Relaxed surfaces of CuMnFeO3 (P21/m)

Miller indices refer to the conventional cell with roughly a = 5.3 Å, b = 3.1 Å, c = 8.5 Å, beta = 102.1°. A slab's termination, or an adsorbate's site, needn't be the most stable one. Unless it was free, the lattice is the bulk crystal's, which may come from another functional.

A (10-1) slab (6 Cu, 6 Fe, 6 Mn and 18 O atoms), relaxed in r2SCAN:
36
Lattice="3.0346 0 0 0 8.8346 0 0 0 28.473" pbc="T T F"
O 2.276 2.162 7.365
Mn 0.759 1.077 7.774
Cu 2.276 3.866 7.976
O 2.276 8.331 8.073
Fe 0.759 6.947 8.311
O 2.276 5.651 8.415
O 0.759 1.127 9.849
Fe 2.276 8.79 10.306
O 0.759 7.229 10.373
Cu 0.759 2.817 10.539
Mn 2.276 5.643 10.516
O 0.759 4.51 11.236
O 2.276 0.018 12.224
Mn 0.759 7.637 12.817
Cu 2.276 1.718 12.905
O 2.276 6.122 13.114
Fe 0.759 4.62 13.168
O 2.276 3.399 13.608
O 0.759 7.777 14.865
Fe 2.276 6.557 15.305
O 0.759 5.055 15.359
Cu 0.759 0.624 15.568
Mn 2.276 3.539 15.656
O 0.759 2.323 16.249
O 2.276 6.667 17.237
Cu 2.276 8.36 17.934
Mn 0.759 5.533 17.957
O 2.276 3.947 18.1
Fe 0.759 2.387 18.167
O 2.276 1.215 18.624
O 0.759 5.525 20.058
Fe 2.276 4.229 20.162
O 0.759 2.846 20.4
Cu 0.759 7.31 20.497
Mn 2.276 1.265 20.699
O 0.759 0.179 21.108

A (10-1) slab (6 Cu, 6 Fe, 6 Mn and 18 O atoms), relaxed in r2SCAN:
36
Lattice="3.0346 0 0 0 8.8346 0 0 0 28.1631" pbc="T T F"
O 0.759 3.221 7.201
Fe 2.276 2.153 7.692
O 0.759 0.559 7.8
Cu 0.759 4.896 7.919
Mn 2.276 8 8.058
O 0.759 6.672 8.446
O 2.276 2.232 9.606
Mn 0.759 1.023 10.181
Cu 2.276 3.949 10.201
O 2.276 8.271 10.335
Fe 0.759 6.783 10.411
O 2.276 5.616 10.919
O 0.759 1.088 12.203
O 0.759 7.232 12.719
Fe 2.276 8.714 12.663
Cu 0.759 2.772 12.921
Mn 2.276 5.692 12.956
O 0.759 4.48 13.578
O 2.276 0.026 14.585
Cu 2.276 1.734 15.242
Mn 0.759 7.649 15.207
O 2.276 6.108 15.444
Fe 0.759 4.626 15.5
O 2.276 3.418 15.96
O 0.759 7.724 17.244
O 0.759 5.069 17.828
Fe 2.276 6.557 17.752
Cu 0.759 0.557 17.962
Mn 2.276 3.483 17.982
O 0.759 2.274 18.557
O 2.276 6.669 19.717
Mn 0.759 5.341 20.105
Cu 2.276 8.445 20.244
O 2.276 3.947 20.364
Fe 0.759 2.353 20.471
O 2.276 1.285 20.962
